Relaxed surfaces of RhS2Se2Pd (Pca21)

Miller indices refer to the conventional cell with roughly a = 5.8 Å, b = 12.4 Å, c = 5.8 Å. A slab's termination, or an adsorbate's site, needn't be the most stable one. Unless it was free, the lattice is the bulk crystal's, which may come from another functional.

A (010) slab (4 Pd, 4 Rh, 8 S and 8 Se atoms), relaxed in RPBE:
24
Lattice="5.7028 0 0 0 5.7961 0 0 0 25.5929" pbc="T T F"
Se 2.237 0.771 7.02
Se 0.615 3.669 7.02
Pd 0.037 0.075 7.942
Pd 2.815 2.973 7.942
Se 5.115 2.342 8.68
Se 3.439 5.24 8.68
S 2.213 2.153 10.731
S 0.639 5.051 10.731
Rh 0.016 2.82 11.319
Rh 2.835 5.718 11.319
S 5.094 0.533 11.896
S 3.46 3.431 11.896
S 2.243 0.533 13.697
S 0.609 3.431 13.697
Rh 2.868 2.82 14.274
Rh 5.687 5.718 14.274
S 5.064 2.153 14.862
S 3.49 5.051 14.862
Se 2.264 2.342 16.913
Se 0.588 5.24 16.913
Pd 2.888 0.075 17.651
Pd 5.666 2.973 17.651
Se 5.088 0.771 18.573
Se 3.466 3.669 18.573

A (010) slab with O added as an adsorbate (1 O, 8 Pd, 8 Rh, 16 S and 16 Se atoms), relaxed in RPBE with the first 24 atoms held:
49
Lattice="5.7028 5.7961 0 -5.7028 5.7961 0 0 0 25.5929" pbc="T T F"
Se 0.615 3.669 5.77
Se -3.466 6.567 5.77
Se 2.237 6.567 5.77
Se 0.615 9.465 5.77
Pd 0.037 0.075 6.692
Pd -2.888 2.973 6.692
Pd 2.815 2.973 6.692
Pd 0.037 5.871 6.692
Se -0.588 2.342 7.43
Se -2.264 5.24 7.43
Se 3.439 5.24 7.43
Se -0.588 8.138 7.43
S 0.639 5.051 9.481
S -3.49 7.949 9.481
S 2.213 7.949 9.481
S 0.639 10.847 9.481
Rh 0.016 2.82 10.069
Rh -2.868 5.718 10.069
Rh 2.835 5.718 10.069
Rh 0.016 8.616 10.069
S -2.243 3.431 10.646
S -0.609 6.329 10.646
S 5.094 6.329 10.646
S -2.243 9.227 10.646
S 0.611 3.468 12.425
S -3.459 6.371 12.427
S 2.247 6.365 12.424
S 0.603 9.262 12.429
Rh -2.82 2.871 13.002
Rh -0.004 5.769 13.003
Rh 5.68 5.772 13.012
Rh -2.847 8.646 13.004
S -0.638 2.2 13.603
S -2.193 5.094 13.595
S 3.482 5.095 13.604
S -0.628 7.989 13.61
Se 2.405 2.55 15.499
Se 2.263 8.165 15.537
Se -5.09 5.33 15.568
Se 0.708 5.361 15.66
Pd 0.032 3.101 16.184
Pd -2.769 6.005 16.151
Pd -0.062 8.909 16.433
Pd 3.047 5.934 16.501
Se -2.2 3.777 17.061
Se -0.438 0.952 17.201
Se -0.651 6.662 17.218
Se 3.935 4.086 18.003
O 2.774 2.951 18.462

A (010) slab with O added as an adsorbate (1 O, 8 Pd, 8 Rh, 16 S and 16 Se atoms), relaxed in RPBE with the first 24 atoms held:
49
Lattice="5.7028 5.7961 0 -5.7028 5.7961 0 0 0 25.5929" pbc="T T F"
Se 0.615 3.669 5.77
Se -3.466 6.567 5.77
Se 2.237 6.567 5.77
Se 0.615 9.465 5.77
Pd 0.037 0.075 6.692
Pd -2.888 2.973 6.692
Pd 2.815 2.973 6.692
Pd 0.037 5.871 6.692
Se -0.588 2.342 7.43
Se -2.264 5.24 7.43
Se 3.439 5.24 7.43
Se -0.588 8.138 7.43
S 0.639 5.051 9.481
S -3.49 7.949 9.481
S 2.213 7.949 9.481
S 0.639 10.847 9.481
Rh 0.016 2.82 10.069
Rh -2.868 5.718 10.069
Rh 2.835 5.718 10.069
Rh 0.016 8.616 10.069
S -2.243 3.431 10.646
S -0.609 6.329 10.646
S 5.094 6.329 10.646
S -2.243 9.227 10.646
S 0.607 3.441 12.433
S -3.467 6.345 12.446
S 2.242 6.346 12.436
S 0.602 9.242 12.447
Rh -0.017 5.734 13.027
Rh -2.839 8.634 13.019
Rh 2.866 8.635 13.01
Rh -0.025 11.536 13.022
S -0.646 2.172 13.603
S -2.228 5.066 13.613
S 3.483 5.069 13.608
S -0.646 7.97 13.613
Se 0.604 5.247 15.563
Se -5.14 5.274 15.635
Se 2.282 2.359 15.67
Se 2.241 8.172 15.685
Pd -0.045 3.009 16.351
Pd 2.875 5.906 16.38
Pd -2.851 5.874 16.456
Pd -0.019 8.843 16.528
Se -0.63 0.816 17.279
Se -2.231 3.66 17.337
Se -0.693 6.639 17.318
Se 3.42 3.723 17.361
O -0.145 6.044 18.772

A (010) slab with O added as an adsorbate (1 O, 8 Pd, 8 Rh, 16 S and 16 Se atoms), relaxed in RPBE with the first 24 atoms held:
49
Lattice="5.7028 5.7961 0 -5.7028 5.7961 0 0 0 25.5929" pbc="T T F"
Se 0.615 3.669 5.77
Se -3.466 6.567 5.77
Se 2.237 6.567 5.77
Se 0.615 9.465 5.77
Pd 0.037 0.075 6.692
Pd -2.888 2.973 6.692
Pd 2.815 2.973 6.692
Pd 0.037 5.871 6.692
Se -0.588 2.342 7.43
Se -2.264 5.24 7.43
Se 3.439 5.24 7.43
Se -0.588 8.138 7.43
S 0.639 5.051 9.481
S -3.49 7.949 9.481
S 2.213 7.949 9.481
S 0.639 10.847 9.481
Rh 0.016 2.82 10.069
Rh -2.868 5.718 10.069
Rh 2.835 5.718 10.069
Rh 0.016 8.616 10.069
S -2.243 3.431 10.646
S -0.609 6.329 10.646
S 5.094 6.329 10.646
S -2.243 9.227 10.646
S 0.598 3.429 12.444
S -3.455 6.321 12.444
S 2.237 6.341 12.459
S 0.609 9.22 12.454
Rh -0.018 5.716 13.025
Rh -2.834 8.622 13.015
Rh 2.865 8.607 13.032
Rh -0.019 11.514 13.011
S -0.64 2.147 13.612
S -2.21 5.049 13.618
S 3.492 5.057 13.605
S -0.635 7.947 13.615
Se 2.25 2.344 15.565
Se -5.122 5.222 15.651
Se 2.337 8.19 15.727
Se 0.627 5.219 15.755
Pd -0.034 8.735 16.349
Pd 2.926 5.917 16.438
Pd -2.851 5.873 16.455
Pd 0.155 2.963 16.654
Se 3.484 3.643 17.224
Se -0.617 6.558 17.333
Se -0.543 0.717 17.371
Se -2.839 3.847 17.788
O -1.208 3.437 18.225

A (010) slab (8 Pd, 8 Rh, 16 S and 16 Se atoms), relaxed in RPBE with the first 24 atoms held:
48
Lattice="5.7028 5.7961 0 -5.7028 5.7961 0 0 0 25.5929" pbc="T T F"
Se 0.615 3.669 5.77
Se -3.466 6.567 5.77
Se 2.237 6.567 5.77
Se 0.615 9.465 5.77
Pd 0.037 0.075 6.692
Pd -2.888 2.973 6.692
Pd 2.815 2.973 6.692
Pd 0.037 5.871 6.692
Se -0.588 2.342 7.43
Se -2.264 5.24 7.43
Se 3.439 5.24 7.43
Se -0.588 8.138 7.43
S 0.639 5.051 9.481
S -3.49 7.949 9.481
S 2.213 7.949 9.481
S 0.639 10.847 9.481
Rh 0.016 2.82 10.069
Rh -2.868 5.718 10.069
Rh 2.835 5.718 10.069
Rh 0.016 8.616 10.069
S -2.243 3.431 10.646
S -0.609 6.329 10.646
S 5.094 6.329 10.646
S -2.243 9.227 10.646
S 0.609 3.428 12.44
S -3.461 6.325 12.44
S 2.242 6.326 12.442
S 0.606 9.223 12.443
Rh -0.02 5.715 13.016
Rh -2.835 8.614 13.011
Rh 2.866 8.612 13.019
Rh -0.018 11.512 13.016
S -0.638 2.15 13.606
S -2.215 5.047 13.606
S 3.488 5.048 13.609
S -0.643 7.944 13.607
Se 2.258 8.132 15.647
Se 2.259 2.338 15.672
Se -5.119 5.234 15.653
Se 0.578 5.233 15.658
Pd -0.045 2.968 16.4
Pd -2.824 5.865 16.405
Pd 2.88 5.866 16.389
Pd -0.041 8.762 16.393
Se -0.625 0.766 17.315
Se -2.249 3.659 17.315
Se 3.468 3.671 17.325
Se -0.623 6.563 17.319

A (010) slab with O2H added as an adsorbate (1 H, 2 O, 8 Pd, 8 Rh, 16 S and 16 Se atoms), relaxed in RPBE with the first 24 atoms held:
51
Lattice="5.7028 5.7961 0 -5.7028 5.7961 0 0 0 25.5929" pbc="T T F"
Se 0.615 3.669 5.77
Se -3.466 6.567 5.77
Se 2.237 6.567 5.77
Se 0.615 9.465 5.77
Pd 0.037 0.075 6.692
Pd -2.888 2.973 6.692
Pd 2.815 2.973 6.692
Pd 0.037 5.871 6.692
Se -0.588 2.342 7.43
Se -2.264 5.24 7.43
Se 3.439 5.24 7.43
Se -0.588 8.138 7.43
S 0.639 5.051 9.481
S -3.49 7.949 9.481
S 2.213 7.949 9.481
S 0.639 10.847 9.481
Rh 0.016 2.82 10.069
Rh -2.868 5.718 10.069
Rh 2.835 5.718 10.069
Rh 0.016 8.616 10.069
S -2.243 3.431 10.646
S -0.609 6.329 10.646
S 5.094 6.329 10.646
S -2.243 9.227 10.646
S 0.606 3.457 12.426
S -3.455 6.35 12.427
S 2.25 6.354 12.43
S 0.613 9.251 12.436
Rh -0.004 5.75 13.009
Rh -2.837 8.639 13
Rh 2.876 8.644 13.008
Rh -0.013 11.546 13.013
S -0.64 2.184 13.599
S -2.197 5.079 13.598
S 3.492 5.079 13.6
S -0.627 7.978 13.604
Se 2.349 2.472 15.52
Se -5.082 5.31 15.623
Se 2.278 8.181 15.648
Se 0.687 5.344 15.657
Pd -2.761 5.976 16.247
Pd 0.017 3.077 16.256
Pd -0.012 8.876 16.45
Pd 2.981 5.962 16.523
Se -2.179 3.776 17.2
Se -0.485 0.917 17.253
Se -0.607 6.651 17.269
Se 3.578 3.811 17.609
O 4.307 4.581 19.291
O -1.027 9.28 20.176
H -1.834 9.201 20.724

A (010) slab with O2H added as an adsorbate (1 H, 2 O, 8 Pd, 8 Rh, 16 S and 16 Se atoms), relaxed in RPBE with the first 24 atoms held:
51
Lattice="5.7028 5.7961 0 -5.7028 5.7961 0 0 0 25.5929" pbc="T T F"
Se 0.615 3.669 5.77
Se -3.466 6.567 5.77
Se 2.237 6.567 5.77
Se 0.615 9.465 5.77
Pd 0.037 0.075 6.692
Pd -2.888 2.973 6.692
Pd 2.815 2.973 6.692
Pd 0.037 5.871 6.692
Se -0.588 2.342 7.43
Se -2.264 5.24 7.43
Se 3.439 5.24 7.43
Se -0.588 8.138 7.43
S 0.639 5.051 9.481
S -3.49 7.949 9.481
S 2.213 7.949 9.481
S 0.639 10.847 9.481
Rh 0.016 2.82 10.069
Rh -2.868 5.718 10.069
Rh 2.835 5.718 10.069
Rh 0.016 8.616 10.069
S -2.243 3.431 10.646
S -0.609 6.329 10.646
S 5.094 6.329 10.646
S -2.243 9.227 10.646
S 0.604 3.452 12.429
S -3.464 6.353 12.436
S 2.245 6.353 12.425
S 0.6 9.253 12.43
Rh -0.014 5.741 13
Rh -2.84 8.647 13.015
Rh 2.854 8.648 13.009
Rh -0.026 11.542 13.005
S -0.657 2.18 13.598
S -2.225 5.079 13.603
S 3.49 5.081 13.6
S -0.643 7.977 13.6
Se 0.5 5.371 15.521
Se 2.221 2.41 15.629
Se -5.128 5.285 15.643
Se 2.155 8.228 15.654
Pd -0.098 3.077 16.243
Pd 2.835 5.967 16.256
Pd -2.852 5.973 16.458
Pd -0.137 8.853 16.52
Se -0.674 0.875 17.198
Se -2.256 3.742 17.261
Se 3.343 3.811 17.257
Se -0.75 6.701 17.625
O -1.704 7.177 19.289
O -0.711 7.469 20.315
H -0.73 8.448 20.322
